Relaxed structures from a DFT study of Cl on O's site in amorphous InGaZnO4 of low density (5.53 g/cm³)

They can include metastable forms and reference structures, such as a clean host or a free molecule. Learned potentials proposed many of the starting structures, and made any amorphous part.

A periodic cell (24 Ga, 24 In, 96 O and 24 Zn atoms), relaxed in r2SCAN:
168
Lattice="13.1285 0 0 0 13.1285 0 0 0 13.1285" pbc="T T T"
O 3.333 2.786 0.048
Zn 6.018 3.54 0.001
Ga 11.294 0.318 0.208
Zn 1.127 0.316 0.332
O 7.814 0.253 0.28
O 10.455 11.773 0.391
In 5.827 10.011 0.605
Ga 6.062 0.477 0.7
O 0.363 3.834 0.705
O 6.108 7.998 0.733
In 10.043 6.527 0.846
O 5.167 12.02 0.847
Zn 9.776 9.948 0.922
O 5.578 5.181 1
O 2.465 5.5 0.988
O 10.792 8.454 1.186
Zn 9.231 2.936 1.266
O 3.834 9.708 1.319
O 7.891 10.553 1.288
O 12.701 0.76 1.354
O 10.574 4.504 1.356
Zn 0.427 5.724 1.49
In 3.22 11.672 1.502
Ga 2.382 8.606 1.577
Zn 3.804 2.031 1.813
Zn 12.541 8.665 1.761
O 2.566 0.488 1.926
O 0.909 9.843 1.878
Ga 4.028 5.184 2.029
Zn 12.975 2.411 2.082
O 5.634 1.318 2.295
O 8.681 6.544 2.386
In 6.634 7 2.477
O 12.939 6.973 2.72
O 3.733 3.601 2.925
O 9.587 2.58 3.083
O 4.623 6.513 3.189
O 2.363 8.131 3.325
In 7.663 10.821 3.349
O 12.717 3.604 3.447
Zn 10.817 4.107 3.394
O 7.045 8.867 3.541
O 5.729 11.636 3.714
Zn 1.448 9.926 3.779
O 2.797 11.402 3.778
Zn 2.449 0.244 3.907
Ga 5.899 0.384 3.856
O 10.929 8.105 4.299
O 7.652 0.378 4.395
In 9.26 6.861 4.359
Ga 3.679 7.537 4.391
Ga 8.786 1.873 4.526
O 7.12 6.366 4.513
Ga 12.643 7.465 4.47
O 1.752 1.827 4.582
O 9.265 10.999 4.58
Ga 4.359 10.838 4.717
O 4.387 0.928 4.816
In 3.581 3.075 4.942
O 10.308 5.154 4.922
Ga 0.544 3.162 4.951
O 0.385 9.02 5.009
O 4.587 9.033 5.041
Ga 6.945 4.796 5.338
O 1.926 4.304 5.431
Zn 10.202 9.516 5.366
O 7.826 3.141 5.473
In 6.65 8.589 5.561
O 9.922 1.036 5.739
O 5.198 4.357 5.657
Zn 8.994 12.477 5.741
O 12.998 6.267 5.855
O 3.103 6.84 6.025
O 8.7 8.176 6.018
O 12.45 3.204 6.3
O 4.335 11.635 6.346
Ga 1.586 5.804 6.375
O 6.949 10.494 6.607
Ga 4.198 0.428 6.663
In 11.372 5.031 6.735
Zn 0.196 9.588 6.761
O 11.325 9.947 6.87
In 11.448 1.563 7.045
O 3.99 2.457 7.042
O 7.673 5.183 7.027
O 12.583 12.867 7.024
Ga 8.239 3.44 7.349
O 2.522 0.445 7.413
Ga 5.224 3.782 7.42
O 6.208 7.699 7.415
O 10.013 3.35 7.651
O 1.439 10.726 7.706
Ga 5.665 11.402 7.73
O 9.277 11.958 7.697
O 10.488 6.719 7.823
In 4.33 7.026 7.772
In 8.246 7.015 7.815
Zn 11.252 11.714 7.825
Ga 1.112 12.543 7.775
O 5.574 0.152 7.882
Ga 8.264 10.364 7.911
O 6.67 2.931 8.157
O 1.484 5.692 8.233
Zn 2.767 2.083 8.524
O 4.517 5.09 8.488
O 0.055 8.557 8.51
In 11.071 8.701 8.56
O 2.935 8.086 8.811
O 8.935 8.908 8.811
Zn 2.931 10.031 8.831
O 11.892 4.798 8.909
O 11.41 1.238 9.112
O 1.058 2.497 9.064
Ga 1.288 7.341 9.061
O 4.73 10.498 9.061
O 7.147 11.134 9.18
Zn 5.907 1.548 9.271
Zn 8.449 12.665 9.422
O 11.571 10.68 9.488
Ga 10.59 5.965 9.646
Zn 0.365 10.401 9.623
In 10.708 3.068 9.746
O 8.685 6.146 9.718
O 0.982 12.569 9.655
In 0.652 4.373 9.785
O 4.18 2.489 10.066
Zn 6.059 9.603 10.132
O 8.715 2.833 10.259
O 7.03 0.512 10.417
In 0.03 1.157 10.428
In 4.258 4.606 10.502
O 10.964 7.6 10.502
O 2.037 10.369 10.628
O 0.704 6.814 10.741
Zn 5.705 12.218 10.747
O 6.69 7.992 10.781
In 8.751 8.051 11.017
O 3.984 12.924 10.977
O 12.518 3.091 11.099
Ga 2.273 12.227 11.083
O 9.457 12.632 11.065
O 10.423 4.773 11.175
O 2.175 4.564 11.271
In 8.283 4.664 11.31
O 4.118 6.519 11.337
O 6.17 4.695 11.421
In 11.149 11.132 11.495
Ga 3.748 1.561 11.703
Ga 12.428 7.626 11.736
O 1.857 0.988 11.752
In 8.478 1.469 11.809
O 6.403 10.747 11.827
O 12.576 9.468 11.907
O 9.416 9.811 11.949
O 12.339 12.906 11.878
Zn 2.372 6.721 11.962
In 5.97 6.673 12.302
O 8.483 6.514 12.505
Zn 1.256 9.9 12.478
In 8.28 11.566 12.48
O 5.472 1.697 12.583
In 11.642 4.013 12.739
O 1.927 11.685 12.934
O 10.394 1.91 13.006
O 7.969 3.264 13.008
Ga 2.027 4.002 13.032
O 12.129 6.305 13.021
O 1.687 8.067 13.117

A periodic cell (24 Ga, 24 In, 96 O and 24 Zn atoms), relaxed in r2SCAN:
168
Lattice="13.1285 0 0 0 13.1285 0 0 0 13.1285" pbc="T T T"
Zn 6.038 3.527 0.028
O 3.342 2.845 0.052
Ga 11.283 0.301 0.217
O 7.802 0.217 0.262
Zn 1.118 0.315 0.369
O 10.454 11.756 0.372
In 5.828 9.985 0.595
Ga 6.065 0.451 0.709
O 0.385 3.842 0.722
O 6.088 7.973 0.742
In 9.979 6.573 0.828
O 5.171 11.992 0.849
Zn 9.842 9.968 0.934
O 5.612 5.163 1.045
Zn 9.313 2.935 1.224
O 10.603 4.537 1.318
O 2.467 5.428 1.266
O 10.752 8.446 1.336
O 3.831 9.68 1.305
O 7.893 10.523 1.271
O 12.674 0.727 1.396
Ga 2.419 8.508 1.511
In 3.228 11.65 1.491
Zn 12.578 8.402 1.695
Zn 3.822 2.019 1.79
O 0.888 9.687 1.79
O 2.579 0.481 1.913
Zn 12.918 2.416 2.021
Ga 4.108 5.133 2.127
Zn 0.665 5.295 2.196
O 5.642 1.296 2.297
O 8.669 6.487 2.402
In 6.638 6.981 2.483
O 12.918 6.822 2.814
O 3.814 3.532 2.976
O 9.68 2.599 3.067
O 12.861 3.742 3.348
Zn 10.839 4.189 3.33
O 4.672 6.481 3.266
O 2.372 8.053 3.272
In 7.646 10.809 3.32
O 7.034 8.858 3.526
Zn 1.44 9.859 3.678
O 2.776 11.379 3.74
O 5.73 11.647 3.734
Zn 2.442 0.232 3.884
Ga 5.907 0.393 3.872
O 10.928 8.111 4.346
O 7.665 0.429 4.392
In 9.262 6.876 4.364
Ga 3.676 7.534 4.395
Ga 8.832 1.908 4.5
O 7.138 6.379 4.538
Ga 12.63 7.471 4.517
O 1.743 1.809 4.58
O 9.238 11.032 4.554
Ga 4.337 10.847 4.708
O 4.378 0.912 4.829
Ga 0.564 3.158 4.924
O 10.343 5.171 4.89
In 3.598 3.043 4.973
O 0.431 9.007 4.996
O 4.566 9.044 5.021
Ga 6.946 4.802 5.341
Zn 10.171 9.557 5.332
O 1.939 4.321 5.367
O 7.865 3.168 5.453
In 6.624 8.592 5.546
O 9.934 1.051 5.731
O 5.207 4.347 5.667
Zn 8.964 12.511 5.719
O 13.005 6.264 5.888
O 3.103 6.847 6.035
O 8.678 8.209 6.011
O 12.421 3.195 6.211
O 4.286 11.631 6.345
Ga 1.601 5.793 6.362
O 6.907 10.503 6.583
Ga 4.166 0.415 6.673
In 11.37 5.027 6.72
Zn 0.194 9.65 6.72
O 11.322 9.988 6.814
O 7.654 5.173 7.043
O 12.569 12.889 7.03
In 11.441 1.579 7.056
O 3.99 2.465 7.062
Ga 8.248 3.435 7.342
O 2.489 0.476 7.414
Ga 5.24 3.788 7.432
O 6.181 7.699 7.399
O 10.023 3.355 7.653
O 1.409 10.753 7.728
Ga 5.627 11.392 7.727
O 9.245 11.971 7.672
O 10.453 6.717 7.771
In 4.312 7.03 7.801
In 8.212 7.024 7.796
Zn 11.223 11.734 7.798
Ga 1.087 12.569 7.807
O 5.536 0.141 7.892
Ga 8.228 10.375 7.876
O 6.68 2.905 8.143
O 1.507 5.675 8.216
O 0.019 8.57 8.444
Zn 2.767 2.095 8.543
O 4.529 5.09 8.505
In 11.036 8.72 8.475
O 2.897 8.082 8.825
O 8.909 8.925 8.773
Zn 2.893 10.032 8.849
O 11.894 4.819 8.886
Ga 1.234 7.345 8.973
O 4.7 10.461 9.034
O 11.447 1.283 9.13
O 1.078 2.544 9.116
O 7.115 11.135 9.157
Zn 5.898 1.54 9.268
O 11.55 10.694 9.445
Zn 8.41 12.657 9.41
Ga 10.559 5.979 9.591
Zn 0.334 10.396 9.636
O 8.655 6.151 9.695
O 0.975 12.613 9.681
In 10.717 3.09 9.776
In 0.649 4.422 9.807
O 4.171 2.494 10.089
Zn 6.038 9.615 10.12
O 8.721 2.825 10.261
O 7.017 0.517 10.425
O 10.92 7.643 10.398
In 0.041 1.206 10.475
In 4.265 4.601 10.521
O 2.007 10.383 10.636
O 0.634 6.813 10.655
O 6.68 8.008 10.767
Zn 5.693 12.246 10.806
In 8.738 8.061 10.978
O 9.437 12.597 11.036
O 3.962 12.93 10.998
O 12.525 3.165 11.136
O 10.412 4.81 11.136
Ga 2.249 12.232 11.103
O 2.168 4.661 11.333
In 8.28 4.652 11.304
O 4.15 6.531 11.308
O 6.168 4.681 11.445
In 11.131 11.161 11.449
Ga 12.37 7.685 11.623
Ga 3.731 1.575 11.73
O 1.85 1.001 11.798
In 8.491 1.454 11.816
Zn 2.36 6.786 11.77
O 12.574 9.505 11.831
O 6.392 10.741 11.818
O 12.336 12.919 11.884
O 9.436 9.786 11.952
In 5.998 6.673 12.293
O 8.432 6.523 12.48
Zn 1.225 9.895 12.523
In 8.282 11.532 12.477
O 5.449 1.683 12.616
In 11.762 4.3 12.708
O 11.952 6.463 12.921
O 10.344 1.835 13.001
O 7.982 3.261 13.011
O 1.744 8.037 13.024
O 1.904 11.683 12.956
Ga 2.06 4.102 13.102

A periodic cell (1 Cl, 24 Ga, 24 In, 95 O and 24 Zn atoms, charge +1), relaxed in r2SCAN:
168
Lattice="13.1285 0 0 0 13.1285 0 0 0 13.1285" pbc="T T T"
Zn 5.984 3.623 0.001
O 3.118 2.604 0.097
O 1.836 8.046 0.103
O 10.453 11.81 0.221
O 7.737 0.276 0.299
Zn 1.212 0.384 0.362
Ga 5.973 0.53 0.649
In 10.093 6.494 0.647
In 5.755 10.123 0.641
O 0.26 3.787 0.705
O 6.139 8.098 0.678
O 10.876 8.637 0.721
O 5.007 12.107 0.751
O 5.479 5.264 0.944
O 2.393 5.442 0.98
O 12.632 0.75 1.078
Zn 9.157 2.893 1.239
Zn 8.987 9.104 1.154
O 10.47 4.527 1.352
O 7.776 10.597 1.392
Zn 0.344 5.663 1.513
O 3.797 9.745 1.485
In 3.154 11.697 1.608
Ga 2.33 8.632 1.745
Zn 12.428 8.69 1.785
Zn 3.692 2.045 1.871
O 2.442 0.486 2.035
Zn 12.86 2.285 2.032
Ga 3.984 5.235 2.042
O 0.833 9.841 1.971
O 8.794 7.357 2.082
O 5.507 1.363 2.237
In 6.578 7.151 2.461
O 12.916 7.005 2.697
O 3.688 3.657 2.931
O 9.549 2.504 3.032
O 4.577 6.617 3.18
O 12.685 3.453 3.424
Zn 10.789 3.984 3.384
O 2.264 8.192 3.507
In 7.641 11.053 3.459
O 6.976 8.96 3.6
O 5.561 11.631 3.609
Ga 5.797 0.375 3.748
O 7.475 5.726 3.742
Zn 1.303 10.002 3.879
O 2.692 11.429 3.923
Zn 2.355 0.233 4.035
O 7.598 0.209 4.015
In 9.286 6.803 4.13
O 10.912 8.136 4.161
Ga 8.737 1.626 4.394
Ga 12.615 7.501 4.458
Ga 3.675 7.605 4.456
O 9.327 10.988 4.582
O 1.79 1.851 4.697
O 4.412 0.974 4.827
O 10.402 5.186 4.817
Ga 4.305 10.88 4.778
In 3.589 3.114 4.946
Ga 0.531 3.15 4.957
Ga 7.04 4.613 5.067
O 0.165 9.14 5.117
O 4.558 9.089 5.149
Zn 10.077 9.375 5.341
O 7.791 2.897 5.411
O 1.896 4.333 5.422
O 9.985 0.881 5.538
O 5.269 4.418 5.541
In 6.667 8.82 5.642
O 13.005 6.333 5.839
O 8.596 7.926 5.795
Zn 9.5 12.208 6.016
O 3.09 6.879 6.068
O 12.396 3.222 6.274
Cl 12.905 12.716 6.328
Ga 1.582 5.83 6.371
O 4.569 11.701 6.373
Ga 4.417 0.485 6.672
In 11.379 5.092 6.687
O 7.789 5.16 6.712
O 7.205 10.573 6.667
Zn 0.647 9.457 6.848
In 11.25 1.634 6.943
O 4.084 2.54 7.014
O 10.36 10.049 7.1
Ga 8.206 3.412 7.228
Ga 5.274 3.931 7.331
O 6.226 7.667 7.334
O 1.936 10.636 7.513
O 2.801 0.446 7.568
O 9.967 3.284 7.606
In 8.272 6.974 7.691
O 5.838 0.241 7.841
O 10.54 6.777 7.799
In 4.344 7.106 7.788
Ga 5.896 11.455 7.775
Ga 1.527 12.367 7.785
Ga 8.66 10.48 7.963
O 9.342 12.335 7.966
O 6.672 3.113 8.186
O 1.408 5.791 8.219
O 4.475 5.149 8.439
Zn 2.826 2.193 8.465
O 0.055 8.746 8.574
In 11.024 8.811 8.638
O 2.943 8.137 8.845
O 11.84 4.758 8.86
O 8.85 8.782 8.898
O 11.457 1.168 8.973
O 1.102 2.605 8.971
Zn 3.108 10.058 8.996
Ga 1.287 7.427 9.085
Zn 5.854 1.693 9.239
O 4.858 10.713 9.185
O 7.32 11.077 9.178
Zn 8.107 12.899 9.333
O 0.953 12.475 9.535
O 8.666 6.036 9.591
Ga 10.572 5.955 9.598
In 10.694 3.034 9.719
In 0.63 4.45 9.777
Zn 0.185 10.478 9.945
Zn 10.847 12.531 9.855
O 11.37 10.593 9.963
O 4.136 2.543 10.06
O 8.708 2.789 10.212
Zn 6.254 9.694 10.166
In 0.168 1.234 10.287
O 6.79 0.601 10.47
In 4.233 4.646 10.459
O 10.986 7.557 10.524
O 2.033 10.4 10.648
O 0.745 6.714 10.706
O 6.547 7.941 10.703
Zn 5.603 12.186 10.797
In 8.608 7.95 10.888
O 12.496 3.091 11.009
O 9.248 12.802 10.997
O 3.921 12.969 10.992
Ga 2.244 12.239 11.12
In 8.239 4.631 11.225
O 10.399 4.762 11.159
O 2.155 4.505 11.302
O 4.049 6.526 11.315
O 6.136 4.73 11.39
O 12.136 13.014 11.423
O 1.783 0.949 11.683
Ga 3.724 1.592 11.684
Ga 12.478 7.438 11.7
In 8.311 1.494 11.793
O 12.864 9.242 11.855
O 6.441 10.815 11.881
Zn 2.374 6.6 12.125
O 9.083 9.588 12.131
In 11.088 10.235 12.159
In 5.887 6.709 12.289
O 8.45 6.465 12.425
Zn 1.508 9.812 12.512
O 5.417 1.816 12.577
In 8.378 11.585 12.582
In 11.553 3.869 12.719
O 10.352 1.957 12.914
Ga 11.267 0.319 12.985
O 7.917 3.293 12.982
Ga 1.931 3.926 13.045
O 12.15 6.199 13.017
O 1.901 11.682 12.972

A periodic cell (1 Cl, 24 Ga, 24 In, 95 O and 24 Zn atoms, charge +1), relaxed in HSE06:
168
Lattice="13.1285 0 0 0 13.1285 0 0 0 13.1285" pbc="T T T"
O 3.095 2.603 0.093
O 1.87 8.048 0.081
O 10.464 11.804 0.199
O 7.744 0.273 0.279
Zn 1.217 0.369 0.364
In 5.773 10.113 0.629
Ga 5.988 0.525 0.655
O 0.253 3.79 0.689
In 10.098 6.496 0.658
O 6.138 8.086 0.696
O 10.872 8.631 0.725
O 5.043 12.094 0.774
O 5.46 5.25 0.929
O 2.39 5.431 0.999
O 12.639 0.735 1.086
Zn 9.18 2.897 1.229
Zn 8.993 9.097 1.165
O 10.482 4.534 1.336
O 7.779 10.591 1.399
Zn 0.352 5.674 1.51
O 3.814 9.755 1.454
In 3.184 11.7 1.587
Ga 2.355 8.641 1.717
Zn 12.439 8.679 1.77
Zn 3.712 2.05 1.856
O 0.846 9.829 1.942
O 2.469 0.472 2.023
Zn 12.863 2.294 2.012
Ga 3.99 5.228 2.047
O 8.803 7.348 2.099
O 5.519 1.348 2.243
In 6.586 7.172 2.485
O 12.905 7.007 2.704
O 3.705 3.65 2.941
O 9.538 2.522 3.035
O 4.59 6.61 3.18
O 12.678 3.429 3.431
Zn 10.792 3.983 3.397
O 2.291 8.194 3.471
In 7.634 11.041 3.458
O 6.977 8.96 3.624
O 5.584 11.635 3.639
Ga 5.808 0.378 3.761
O 7.467 5.747 3.762
Zn 1.315 9.991 3.847
O 2.711 11.42 3.907
Zn 2.361 0.231 4.011
O 7.605 0.226 4.032
In 9.281 6.803 4.151
O 10.9 8.129 4.197
Ga 8.736 1.644 4.395
Ga 3.679 7.602 4.444
Ga 12.604 7.506 4.461
O 9.301 10.993 4.59
O 1.791 1.845 4.691
O 4.422 0.97 4.837
O 10.401 5.194 4.826
Ga 4.31 10.876 4.778
In 3.583 3.105 4.948
Ga 0.528 3.137 4.957
Ga 7.03 4.625 5.075
O 0.188 9.133 5.099
O 4.561 9.083 5.138
O 7.798 2.92 5.408
O 1.891 4.319 5.422
Zn 10.052 9.382 5.354
O 9.984 0.905 5.543
O 5.267 4.403 5.545
In 6.658 8.812 5.659
O 13.004 6.329 5.83
O 8.576 7.918 5.807
O 3.088 6.864 6.049
Zn 9.466 12.24 6.003
O 12.389 3.225 6.272
Cl 12.899 12.734 6.328
Ga 1.577 5.821 6.357
O 4.556 11.69 6.378
Ga 4.407 0.472 6.674
In 11.383 5.1 6.686
O 7.775 5.168 6.72
O 7.185 10.551 6.686
Zn 0.625 9.476 6.838
In 11.243 1.652 6.946
O 4.077 2.539 7.012
O 10.347 10.028 7.122
Ga 8.206 3.425 7.221
Ga 5.269 3.921 7.33
O 6.206 7.65 7.334
O 1.897 10.65 7.54
O 2.791 0.448 7.562
O 9.96 3.289 7.611
In 8.263 6.974 7.7
O 5.815 0.226 7.85
O 10.527 6.769 7.8
In 4.329 7.085 7.769
Ga 5.881 11.443 7.784
Ga 1.51 12.385 7.789
O 9.31 12.321 7.946
Ga 8.648 10.476 7.966
O 6.673 3.104 8.169
O 1.396 5.789 8.204
O 4.478 5.144 8.441
Zn 2.832 2.188 8.472
O 0.033 8.738 8.556
In 11.007 8.806 8.649
O 2.929 8.123 8.814
O 11.839 4.764 8.856
O 8.838 8.774 8.912
O 11.456 1.185 8.966
O 1.114 2.614 8.993
Zn 3.097 10.044 8.995
Ga 1.268 7.425 9.059
Zn 5.859 1.691 9.233
O 4.85 10.697 9.189
O 7.306 11.073 9.182
Zn 8.106 12.882 9.341
O 0.948 12.497 9.538
O 8.662 6.041 9.598
Ga 10.564 5.957 9.591
In 10.7 3.045 9.711
In 0.629 4.455 9.769
Zn 0.181 10.49 9.925
Zn 10.862 12.542 9.883
O 11.371 10.591 9.977
O 4.138 2.554 10.076
O 8.73 2.798 10.23
Zn 6.248 9.695 10.182
In 0.169 1.253 10.293
O 6.796 0.614 10.475
In 4.251 4.649 10.458
O 10.986 7.555 10.514
O 2.016 10.414 10.64
O 0.737 6.723 10.685
O 6.555 7.953 10.755
Zn 5.608 12.197 10.797
In 8.605 7.944 10.898
O 12.493 3.107 10.999
O 9.245 12.801 10.998
O 3.919 12.97 11.006
O 10.405 4.764 11.148
Ga 2.241 12.246 11.117
In 8.251 4.635 11.232
O 2.151 4.528 11.302
O 4.065 6.514 11.314
O 6.152 4.741 11.389
O 12.137 13.047 11.422
O 1.779 0.944 11.68
Ga 3.719 1.593 11.692
Ga 12.474 7.435 11.686
In 8.329 1.492 11.787
O 12.851 9.233 11.873
O 6.449 10.827 11.889
Zn 2.373 6.604 12.086
O 9.084 9.589 12.129
In 11.08 10.216 12.159
In 5.879 6.703 12.305
O 8.486 6.463 12.426
Zn 1.5 9.813 12.499
O 5.395 1.811 12.606
In 8.387 11.583 12.584
In 11.554 3.883 12.705
O 10.371 1.959 12.923
Ga 11.279 0.318 12.993
O 7.929 3.283 12.97
Ga 1.931 3.94 13.042
O 12.15 6.21 13.012
O 1.921 11.68 12.97
Zn 6.003 3.621 13.12

A periodic cell (24 Ga, 24 In, 96 O and 24 Zn atoms), relaxed in HSE06:
168
Lattice="13.1285 0 0 0 13.1285 0 0 0 13.1285" pbc="T T T"
Zn 6.064 3.534 0.031
O 3.298 2.831 0.057
O 7.787 0.208 0.24
Ga 11.287 0.281 0.21
Zn 1.134 0.306 0.384
O 10.455 11.741 0.36
In 5.834 9.976 0.588
Ga 6.067 0.445 0.724
O 0.374 3.869 0.705
O 6.095 7.968 0.746
In 9.968 6.578 0.829
Zn 9.85 9.957 0.918
O 5.188 11.979 0.87
O 5.611 5.156 1.056
Zn 9.337 2.934 1.212
O 10.614 4.549 1.295
O 2.474 5.405 1.288
O 10.748 8.435 1.341
O 3.84 9.688 1.283
O 7.89 10.513 1.274
O 12.673 0.727 1.38
Ga 2.425 8.528 1.506
In 3.246 11.649 1.484
Zn 12.577 8.383 1.698
Zn 3.838 2.02 1.786
O 0.883 9.678 1.788
O 2.597 0.467 1.914
Zn 12.903 2.433 1.975
Ga 4.118 5.12 2.142
Zn 0.678 5.287 2.218
O 5.651 1.278 2.314
O 8.667 6.509 2.401
In 6.638 6.98 2.489
O 12.938 6.821 2.83
O 3.831 3.521 2.993
O 9.672 2.616 3.071
O 12.866 3.722 3.344
Zn 10.845 4.185 3.332
O 4.676 6.478 3.27
O 2.399 8.075 3.264
In 7.639 10.775 3.314
O 7.013 8.845 3.541
Zn 1.438 9.857 3.672
O 2.793 11.37 3.732
O 5.756 11.645 3.76
Zn 2.448 0.228 3.878
Ga 5.918 0.391 3.891
O 10.919 8.095 4.349
O 7.664 0.459 4.422
In 9.259 6.861 4.364
Ga 3.684 7.537 4.393
Ga 8.841 1.921 4.508
O 7.149 6.352 4.522
Ga 12.623 7.471 4.524
O 9.215 11.026 4.546
O 1.748 1.799 4.596
Ga 4.346 10.844 4.709
O 4.388 0.909 4.843
Ga 0.565 3.143 4.921
O 10.36 5.18 4.891
In 3.595 3.032 4.982
O 0.42 9.011 4.991
O 4.571 9.042 5.026
Ga 6.94 4.798 5.348
Zn 10.165 9.551 5.318
O 1.936 4.306 5.369
O 7.882 3.182 5.461
In 6.623 8.59 5.558
O 9.953 1.055 5.723
O 5.209 4.326 5.673
Zn 8.96 12.521 5.705
O 13.009 6.259 5.886
O 3.103 6.833 6.025
O 8.667 8.188 5.999
O 12.419 3.191 6.205
O 4.288 11.629 6.342
Ga 1.6 5.782 6.355
O 6.896 10.482 6.6
Ga 4.161 0.406 6.677
In 11.374 5.027 6.719
Zn 0.184 9.656 6.716
O 11.308 9.981 6.811
O 7.649 5.18 7.045
O 12.561 12.895 7.041
In 11.443 1.585 7.052
O 3.988 2.464 7.069
Ga 8.249 3.45 7.341
O 2.487 0.47 7.417
Ga 5.233 3.786 7.438
O 6.173 7.669 7.383
O 10.02 3.366 7.657
O 1.393 10.758 7.739
Ga 5.616 11.382 7.733
O 9.232 11.971 7.664
O 10.452 6.714 7.766
In 4.306 7.021 7.786
In 8.212 7.024 7.79
Zn 11.211 11.725 7.79
Ga 1.08 12.575 7.813
O 5.521 0.13 7.901
Ga 8.222 10.381 7.882
O 6.681 2.912 8.138
O 1.492 5.67 8.208
O 0.007 8.565 8.432
O 4.526 5.092 8.508
In 11.03 8.719 8.465
Zn 2.768 2.084 8.551
O 2.887 8.062 8.803
O 8.907 8.922 8.756
O 11.897 4.827 8.884
Zn 2.889 10.015 8.86
Ga 1.22 7.34 8.955
O 4.701 10.432 9.022
O 11.464 1.32 9.12
O 1.091 2.548 9.145
O 7.11 11.138 9.158
Zn 5.899 1.543 9.257
O 11.54 10.688 9.441
Zn 8.391 12.652 9.417
Ga 10.554 5.986 9.579
Zn 0.328 10.407 9.62
O 8.653 6.161 9.691
O 0.973 12.632 9.681
In 10.723 3.106 9.771
In 0.65 4.418 9.803
O 4.172 2.512 10.111
Zn 6.043 9.632 10.137
O 8.744 2.828 10.281
O 7.012 0.536 10.434
O 10.915 7.649 10.38
In 0.033 1.214 10.481
In 4.278 4.612 10.523
O 0.636 6.833 10.644
O 1.997 10.4 10.631
O 6.691 8.027 10.797
Zn 5.692 12.278 10.848
In 8.741 8.055 10.975
O 9.422 12.583 11.038
O 3.952 12.942 11.013
O 12.517 3.182 11.137
O 10.412 4.822 11.121
Ga 2.239 12.243 11.106
O 2.166 4.678 11.332
In 8.288 4.653 11.303
O 4.162 6.523 11.321
O 6.18 4.699 11.449
In 11.117 11.159 11.435
Ga 12.365 7.701 11.597
Ga 3.717 1.585 11.741
O 1.835 0.993 11.799
In 8.504 1.45 11.819
Zn 2.365 6.801 11.752
O 12.568 9.514 11.822
O 6.393 10.758 11.832
O 9.428 9.782 11.943
O 12.312 12.915 11.859
In 6.003 6.681 12.293
O 8.451 6.521 12.471
Zn 1.224 9.896 12.511
In 8.288 11.526 12.487
O 5.417 1.688 12.663
In 11.777 4.361 12.684
O 11.941 6.493 12.902
O 10.323 1.793 13.013
O 7.995 3.259 12.998
O 1.767 8.046 13.021
O 1.916 11.68 12.962
Ga 2.056 4.117 13.099
